Relaxed structures: Cmcm MgTi2O5(001) on Pnna BiNbO4(010)

3 cells of MgTi2O5(001) on 2 of BiNbO4(010), with [310] along [101]; the film is strained by +2.6% and +1.5% in the plane and −1.3% along its normal. The learned potential PET-MAD placed the film on the substrate, for up to three pairs of terminations. DFT then relaxed up to 6 Å on each side of the interface, with the rest of the substrate held and the rest of the film rigid, and the same atoms of each slab alone.

The interface (16 Bi, 12 Mg, 16 Nb, 124 O and 24 Ti atoms), relaxed in r2SCAN+rVV10:
192
Lattice="4.9798 5.6805 0 -4.9798 5.6805 0 0 0 56" pbc="T T F"
Bi -1.4 4.158 7.283
Bi 3.579 4.158 7.283
O -0.612 2.336 7.858
O -0.612 8.016 7.858
O 0.292 5.044 8.002
O 0.292 10.724 8.002
O -2.394 3.715 9.078
O 2.586 3.715 9.078
O -2.515 6.378 9.061
O 2.464 6.378 9.061
Nb -1.273 1.892 9.627
Nb -1.273 7.573 9.627
Nb -3.865 4.854 9.742
Nb 1.115 4.855 9.742
O -0.015 0.695 10.41
O 0.068 3.488 10.382
O -0.015 6.376 10.41
O 0.068 9.169 10.382
O -2.091 8.04 11.397
O 2.889 8.04 11.397
O -2.944 5.189 11.498
O 2.036 5.189 11.498
Bi -1.369 4.26 12.591
Bi 3.611 4.26 12.591
Bi -3.611 7.101 12.591
Bi 1.369 7.101 12.591
O 2.073 3.309 13.745
O -2.073 6.15 13.745
O 2.907 6.15 13.745
O 2.073 8.99 13.745
O 0.025 2.041 14.84
O -0.025 4.881 14.84
O 0.025 7.722 14.84
O -0.025 10.562 14.84
Nb 1.245 3.699 15.51
Nb -1.245 6.54 15.51
Nb 3.735 6.54 15.51
Nb 1.245 9.38 15.51
O -2.465 4.881 16.179
O 2.515 4.881 16.179
O -2.515 7.722 16.179
O 2.465 7.722 16.179
O 0.417 3.31 17.274
O -0.417 6.15 17.274
O 4.563 6.15 17.274
O 0.417 8.99 17.274
Bi 1.121 1.42 18.428
Bi -1.121 4.26 18.428
Bi 1.121 7.101 18.428
Bi -1.121 9.941 18.428
O -0.417 2.371 19.582
O -4.563 5.211 19.582
O 0.417 5.211 19.582
O -0.417 8.052 19.582
O -2.465 3.639 20.676
O 2.515 3.639 20.676
O -2.515 6.48 20.676
O 2.465 6.48 20.676
Nb -1.245 1.981 21.346
Nb -3.735 4.821 21.346
Nb 1.245 4.821 21.346
Nb -1.245 7.662 21.346
O 0.025 0.799 22.016
O -0.025 3.639 22.016
O 0.025 6.48 22.016
O -0.025 9.32 22.016
O -2.073 2.371 23.11
O -2.907 5.211 23.11
O 2.073 5.211 23.11
O -2.073 8.052 23.11
Bi -1.369 4.26 24.264
Bi 3.611 4.26 24.264
Bi -3.611 7.101 24.264
Bi 1.369 7.101 24.264
O -2.893 3.316 25.424
O 2.084 3.315 25.428
O -1.996 6.185 25.378
O 2.863 6.162 25.445
O -0.093 2.24 26.413
O 0.078 10.764 26.369
O 0.11 5.005 26.53
O 0.017 7.855 26.496
Nb -1.012 6.423 27.064
Nb 3.713 6.691 27.148
Nb 1.168 9.485 27.136
Nb 1.342 3.603 27.328
O -2.502 5.013 27.803
O -2.581 7.633 27.764
O 2.601 4.864 27.883
O 2.507 7.837 27.99
O -0.294 0.702 28.838
O 0.158 9.388 28.762
O 0.36 3.416 28.923
O -0.575 6.309 29.011
Bi -3.08 6.388 29.495
Mg 3.601 4.722 29.655
Mg -1.212 2.221 29.957
Mg -0.154 4.756 30.258
Bi 0.279 7.945 30.358
O -1.849 8.393 30.518
O -1.986 4.067 30.555
O 2.725 6.243 30.578
O 0.348 2.488 31.581
O 0.36 9.969 31.656
O 0.334 5.937 31.765
Ti 2.099 2.461 32.249
Ti -2.778 4.331 32.234
Ti 2.235 6.128 32.323
O -2.443 6.228 32.251
O 2.587 4.292 32.532
O 2.578 8.061 32.508
O -1.007 8.053 33.417
Ti -0.595 2.411 33.474
O -1.095 4.304 33.479
Ti -0.51 6.188 33.546
O 3.951 6.18 33.468
Ti -0.505 9.956 33.5
O 1.2 2.401 33.951
O -3.767 4.319 34.002
O 1.186 6.242 34.069
O -1.355 2.389 35.312
Mg -2.252 4.281 35.328
O 3.613 4.269 35.318
O -1.401 6.18 35.328
Mg 2.753 6.172 35.347
Mg -2.26 8.072 35.317
O 1.218 2.336 36.659
O 1.218 6.123 36.659
O 1.218 9.91 36.659
Ti -0.541 2.397 37.136
Ti -0.541 6.184 37.136
Ti -0.541 9.971 37.136
O -1.086 4.274 37.181
O 3.893 6.167 37.181
O -1.086 8.061 37.181
Ti -2.897 4.24 38.439
O 2.627 4.264 38.394
Ti 2.083 6.134 38.439
O -2.353 6.158 38.394
Ti -2.897 8.027 38.439
O 2.627 8.051 38.394
O 0.323 2.409 38.914
O 0.323 6.196 38.914
O 0.323 9.983 38.914
Mg -1.188 2.38 40.246
O -2.039 4.269 40.246
Mg -1.188 6.167 40.246
O 2.941 6.162 40.246
O -2.039 8.056 40.246
Mg -1.188 9.954 40.246
O 0.322 2.412 41.579
O 0.323 6.199 41.579
O 0.323 9.986 41.579
Ti -2.897 4.24 42.054
O 2.627 4.264 42.1
Ti 2.082 6.134 42.054
O -2.352 6.158 42.1
Ti -2.897 8.027 42.054
O 2.628 8.052 42.1
O -1.086 4.274 43.313
O 3.893 6.167 43.313
O -1.086 8.061 43.313
Ti -0.541 2.398 43.358
Ti -0.541 6.185 43.358
Ti -0.541 9.972 43.358
O 1.219 2.335 43.833
O 1.219 6.122 43.833
O 1.219 9.909 43.833
Mg -2.22 4.281 45.118
Mg 2.76 6.174 45.118
Mg -2.22 8.068 45.118
O -1.389 2.387 45.183
O 3.59 4.281 45.183
O -1.389 6.174 45.183
O 1.187 2.401 46.449
O 1.187 6.188 46.449
O 1.187 9.975 46.449
O -1.117 4.281 47.038
O 3.863 6.175 47.038
O -1.117 8.069 47.038
Ti -0.661 2.393 47.123
Ti -0.661 6.18 47.123
Ti -0.661 9.967 47.123
Ti 1.994 2.394 48.048
Ti -2.986 4.288 48.048
Ti 1.994 6.181 48.048
O 2.564 4.285 48.204
O -2.415 6.179 48.204
O 2.564 8.072 48.204
O 0.339 2.385 48.733
O 0.339 6.172 48.733
O 0.339 9.959 48.733

The strained slab of Cmcm MgTi2O5(001) alone (12 Mg, 60 O and 24 Ti atoms), relaxed in r2SCAN+rVV10:
96
Lattice="4.9798 5.6805 0 -4.9798 5.6805 0 0 0 32" pbc="T T F"
O -1.947 4.276 6.893
O 3.033 6.169 6.893
O -1.947 8.063 6.893
Mg -1.331 2.382 7.013
Mg 3.648 4.276 7.013
Mg -1.332 6.169 7.013
O 0.312 2.38 8.05
O 0.312 6.167 8.049
O 0.312 9.954 8.05
Ti 2.079 2.382 8.547
Ti -2.9 4.276 8.547
Ti 2.079 6.169 8.547
O 2.57 4.275 8.708
O -2.409 6.169 8.708
O 2.57 8.062 8.708
Ti -0.549 2.379 9.925
O -1.087 4.274 9.857
Ti -0.549 6.167 9.926
O 3.893 6.167 9.857
O -1.087 8.061 9.857
Ti -0.549 9.954 9.926
O 1.186 2.385 10.366
O 1.186 6.172 10.365
O 1.186 9.959 10.366
O -1.403 2.378 11.708
Mg -2.267 4.271 11.69
O 3.576 4.272 11.708
O -1.403 6.165 11.708
Mg 2.713 6.165 11.69
Mg -2.267 8.058 11.69
O 1.205 2.331 13.039
O 1.205 6.118 13.039
O 1.205 9.905 13.039
Ti -0.554 2.391 13.517
Ti -0.554 6.178 13.517
Ti -0.554 9.965 13.517
O -1.1 4.268 13.562
O 3.88 6.162 13.562
O -1.1 8.055 13.562
Ti -2.91 4.235 14.819
O 2.614 4.259 14.774
Ti 2.07 6.128 14.819
O -2.366 6.152 14.774
Ti -2.91 8.022 14.819
O 2.614 8.046 14.774
O 0.31 2.404 15.294
O 0.31 6.191 15.294
O 0.31 9.978 15.294
Mg -1.201 2.374 16.626
O -2.052 4.263 16.627
Mg -1.201 6.161 16.626
O 2.927 6.157 16.627
O -2.052 8.05 16.627
Mg -1.201 9.948 16.626
O 0.309 2.407 17.959
O 0.309 6.194 17.959
O 0.309 9.981 17.959
Ti -2.911 4.235 18.434
Ti 2.069 6.129 18.434
Ti -2.911 8.022 18.434
O 2.614 4.259 18.48
O -2.366 6.153 18.48
O 2.614 8.046 18.48
Ti -0.555 2.393 19.738
O -1.1 4.269 19.693
Ti -0.555 6.18 19.738
O 3.88 6.162 19.693
O -1.1 8.056 19.693
Ti -0.555 9.967 19.738
O 1.206 2.33 20.213
O 1.206 6.117 20.213
O 1.206 9.904 20.213
Mg -2.233 4.275 21.498
Mg 2.746 6.169 21.498
Mg -2.233 8.062 21.498
O -1.403 2.382 21.563
O 3.577 4.275 21.563
O -1.403 6.169 21.563
O 1.173 2.396 22.829
O 1.173 6.183 22.829
O 1.173 9.97 22.829
O -1.13 4.276 23.418
O 3.85 6.17 23.418
O -1.13 8.063 23.418
Ti -0.674 2.388 23.503
Ti -0.674 6.175 23.503
Ti -0.674 9.962 23.503
Ti 1.981 2.389 24.428
Ti -2.999 4.282 24.428
Ti 1.981 6.176 24.428
O 2.551 4.28 24.584
O -2.429 6.173 24.584
O 2.551 8.067 24.584
O 0.326 2.379 25.113
O 0.326 6.166 25.113
O 0.326 9.953 25.113

The interface (16 Bi, 12 Mg, 16 Nb, 124 O and 24 Ti atoms), relaxed in r2SCAN+rVV10:
192
Lattice="4.9798 5.6805 0 -4.9798 5.6805 0 0 0 56" pbc="T T F"
Bi -1.4 4.158 6.811
Bi 3.579 4.158 6.811
O -0.612 2.336 7.387
O -0.612 8.016 7.387
O 0.292 5.044 7.531
O 0.292 10.724 7.531
O -2.394 3.715 8.607
O 2.586 3.715 8.607
O -2.515 6.378 8.59
O 2.464 6.378 8.59
Nb -1.273 1.892 9.155
Nb -1.273 7.573 9.155
Nb -3.865 4.854 9.27
Nb 1.115 4.855 9.27
O -0.015 0.695 9.939
O 0.068 3.488 9.91
O -0.015 6.376 9.939
O 0.068 9.169 9.91
O -2.091 8.04 10.926
O 2.889 8.04 10.926
O -2.944 5.189 11.027
O 2.036 5.189 11.027
Bi -1.369 4.26 12.12
Bi 3.611 4.26 12.12
Bi -3.611 7.101 12.12
Bi 1.369 7.101 12.12
O 2.073 3.309 13.274
O -2.073 6.15 13.274
O 2.907 6.15 13.274
O 2.073 8.99 13.274
O 0.025 2.041 14.368
O -0.025 4.881 14.368
O 0.025 7.722 14.368
O -0.025 10.562 14.368
Nb 1.245 3.699 15.038
Nb -1.245 6.54 15.038
Nb 3.735 6.54 15.038
Nb 1.245 9.38 15.038
O -2.465 4.881 15.708
O 2.515 4.881 15.708
O -2.515 7.722 15.708
O 2.465 7.722 15.708
O 0.417 3.31 16.802
O -0.417 6.15 16.802
O 4.563 6.15 16.802
O 0.417 8.99 16.802
Bi 1.121 1.42 17.956
Bi -1.121 4.26 17.956
Bi 1.121 7.101 17.956
Bi -1.121 9.941 17.956
O -0.417 2.371 19.11
O -4.563 5.211 19.11
O 0.417 5.211 19.11
O -0.417 8.052 19.11
O -2.465 3.639 20.204
O 2.515 3.639 20.204
O -2.515 6.48 20.204
O 2.465 6.48 20.204
Nb -1.245 1.981 20.874
Nb -3.735 4.821 20.874
Nb 1.245 4.821 20.874
Nb -1.245 7.662 20.874
O 0.025 0.799 21.544
O -0.025 3.639 21.544
O 0.025 6.48 21.544
O -0.025 9.32 21.544
O -2.073 2.371 22.638
O -2.907 5.211 22.638
O 2.073 5.211 22.638
O -2.073 8.052 22.638
Bi -1.369 4.26 23.792
Bi 3.611 4.26 23.792
Bi -3.611 7.101 23.792
Bi 1.369 7.101 23.792
O -2.107 6.112 24.918
O 2.949 6.201 24.887
O 2.063 3.311 24.968
O -2.926 3.357 24.99
O -0.208 4.77 26.022
O -0.041 2.028 26.068
O -0.015 7.688 26.144
O -0.159 10.399 26.212
Nb 1.156 3.651 26.744
Nb -1.216 6.395 26.739
Nb 1.358 9.206 26.715
Nb 3.887 6.325 26.776
O 2.311 5.036 27.243
O -2.582 7.668 27.321
O -2.72 4.913 27.414
O 2.328 7.678 27.473
O -0.571 6.099 28.444
O -0.434 0.66 28.513
O 0.668 3.359 28.578
Bi 1.453 6.428 29.141
Bi -3.466 7.218 29.243
O 0.562 8.34 29.653
O -2.081 8.362 30.865
O -2.103 4.583 30.965
O 2.868 6.471 31.045
Ti -0.252 8.413 31.238
O 0.148 2.584 31.375
O 0.2 6.305 31.459
Ti -0.437 4.441 31.6
O 0.124 10.311 31.56
Ti -0.446 0.772 31.743
Ti -3.075 4.54 32.59
O 1.385 8.326 32.599
Ti 2.092 2.641 32.673
O 1.466 4.499 32.699
O -3.506 6.445 32.685
Ti 1.832 6.406 32.677
O -1.23 4.409 33.225
O -1.214 8.29 33.179
O 3.712 6.471 33.325
O 1.186 2.632 34.545
O -3.803 4.533 34.521
O 1.128 6.433 34.518
Mg 0.287 8.347 34.515
Mg 0.357 0.752 34.596
Mg 0.32 4.492 34.568
O -1.21 4.58 35.868
O 3.77 6.473 35.868
O -1.21 8.367 35.868
Ti 2.01 2.621 36.343
Ti -2.97 4.515 36.343
Ti 2.01 6.408 36.343
O 1.465 4.539 36.389
O -3.515 6.432 36.389
O 1.465 8.326 36.389
Ti -0.346 0.779 37.647
O 0.199 2.655 37.602
Ti -0.346 4.566 37.647
O 0.199 6.442 37.602
Ti -0.346 8.353 37.647
O 0.199 10.229 37.602
O -2.106 4.503 38.122
O 2.873 6.397 38.122
O -2.106 8.29 38.122
O 0.514 0.758 39.453
Mg 1.362 2.647 39.453
Mg -3.618 4.54 39.453
O 0.514 4.545 39.453
Mg 1.362 6.434 39.453
O 0.514 8.332 39.453
O -2.106 4.504 40.784
O 2.874 6.398 40.784
O -2.106 8.291 40.784
Ti -0.346 0.777 41.261
O 0.199 2.654 41.306
Ti -0.346 4.564 41.261
O 0.199 6.441 41.306
Ti -0.346 8.351 41.261
O 0.199 10.228 41.306
O 1.466 4.538 42.519
O -3.514 6.432 42.519
O 1.466 8.325 42.519
Ti 2.01 2.621 42.563
Ti -2.97 4.514 42.563
Ti 2.009 6.408 42.563
O -1.21 4.577 43.039
O 3.77 6.471 43.039
O -1.21 8.364 43.039
Mg 0.301 0.76 44.371
O 1.152 2.649 44.371
O -3.828 4.543 44.371
Mg 0.301 4.548 44.371
O 1.152 6.436 44.371
Mg 0.301 8.335 44.371
O -1.216 4.532 45.704
O 3.764 6.425 45.704
O -1.216 8.319 45.704
Ti 2.036 2.641 46.151
Ti -2.943 4.534 46.151
O 1.498 4.543 46.218
O -3.482 6.436 46.218
Ti 2.036 6.428 46.151
O 1.498 8.33 46.218
O 0.161 2.648 47.365
O 0.161 6.435 47.365
O 0.161 10.222 47.365
Ti -0.324 0.758 47.536
Ti -0.324 4.545 47.536
Ti -0.323 8.332 47.536
O -2.092 4.544 48.025
O 2.888 6.438 48.025
O -2.092 8.331 48.025
Mg 1.245 2.648 49.056
Mg -3.734 4.541 49.056
Mg 1.245 6.435 49.056
O 0.638 0.755 49.187
O 0.638 4.542 49.187
O 0.638 8.329 49.187

The strained slab of Cmcm MgTi2O5(001) alone (12 Mg, 60 O and 24 Ti atoms), relaxed in r2SCAN+rVV10:
96
Lattice="4.9798 5.6805 0 -4.9798 5.6805 0 0 0 32" pbc="T T F"
O -2.084 4.531 6.899
O 2.896 6.425 6.9
O -2.084 8.318 6.9
O 0.135 2.635 7.447
O 0.135 6.422 7.448
O 0.135 10.209 7.447
Ti -0.437 0.74 7.587
Ti -0.437 4.527 7.587
Ti -0.438 8.314 7.586
Ti 1.896 2.635 8.507
Ti -3.084 4.528 8.506
Ti 1.895 6.422 8.506
O 1.448 4.53 8.597
O -3.531 6.423 8.597
O 1.448 8.317 8.597
O -1.242 4.522 9.185
O 3.738 6.416 9.185
O -1.242 8.31 9.185
O 1.172 2.639 10.447
O -3.808 4.532 10.447
O 1.172 6.426 10.447
Mg 0.345 0.745 10.506
Mg 0.345 4.532 10.506
Mg 0.345 8.319 10.506
O -1.203 4.58 11.79
O 3.777 6.474 11.79
O -1.203 8.367 11.79
Ti 2.017 2.621 12.266
Ti -2.963 4.515 12.266
O 1.472 4.539 12.311
O -3.508 6.432 12.311
Ti 2.017 6.408 12.266
O 1.472 8.326 12.311
O 0.206 2.655 13.524
O 0.206 6.442 13.524
O 0.206 10.229 13.524
Ti -0.339 0.779 13.569
Ti -0.339 4.566 13.569
Ti -0.339 8.353 13.569
O -2.099 4.503 14.045
O 2.88 6.397 14.045
O -2.099 8.29 14.045
O 0.521 0.758 15.376
Mg 1.368 2.647 15.376
Mg -3.611 4.54 15.376
O 0.521 4.545 15.376
Mg 1.368 6.434 15.376
O 0.521 8.332 15.376
O -2.099 4.504 16.706
O 2.881 6.398 16.706
O -2.099 8.291 16.706
Ti -0.34 0.778 17.183
O 0.206 2.654 17.228
Ti -0.34 4.564 17.183
O 0.206 6.441 17.228
Ti -0.34 8.351 17.183
O 0.206 10.228 17.228
O 1.472 4.539 18.441
O -3.507 6.432 18.441
O 1.472 8.326 18.441
Ti 2.016 2.621 18.486
Ti -2.963 4.514 18.486
Ti 2.016 6.408 18.486
O -1.203 4.577 18.961
O 3.776 6.471 18.961
O -1.203 8.364 18.961
Mg 0.308 0.761 20.293
O 1.159 2.649 20.293
O -3.821 4.543 20.293
Mg 0.308 4.548 20.293
O 1.159 6.436 20.293
Mg 0.307 8.335 20.293
O -1.209 4.532 21.627
O 3.771 6.425 21.627
O -1.209 8.319 21.627
Ti 2.043 2.641 22.073
Ti -2.937 4.534 22.073
O 1.505 4.543 22.14
O -3.475 6.436 22.14
Ti 2.043 6.428 22.073
O 1.505 8.33 22.14
O 0.167 2.648 23.288
O 0.167 6.435 23.288
O 0.167 10.222 23.288
Ti -0.317 0.758 23.458
Ti -0.317 4.545 23.458
Ti -0.317 8.332 23.458
O -2.085 4.544 23.947
O 2.895 6.438 23.947
O -2.085 8.331 23.947
Mg 1.252 2.648 24.979
Mg -3.728 4.541 24.979
Mg 1.252 6.435 24.979
O 0.645 0.755 25.109
O 0.645 4.542 25.109
O 0.645 8.329 25.109
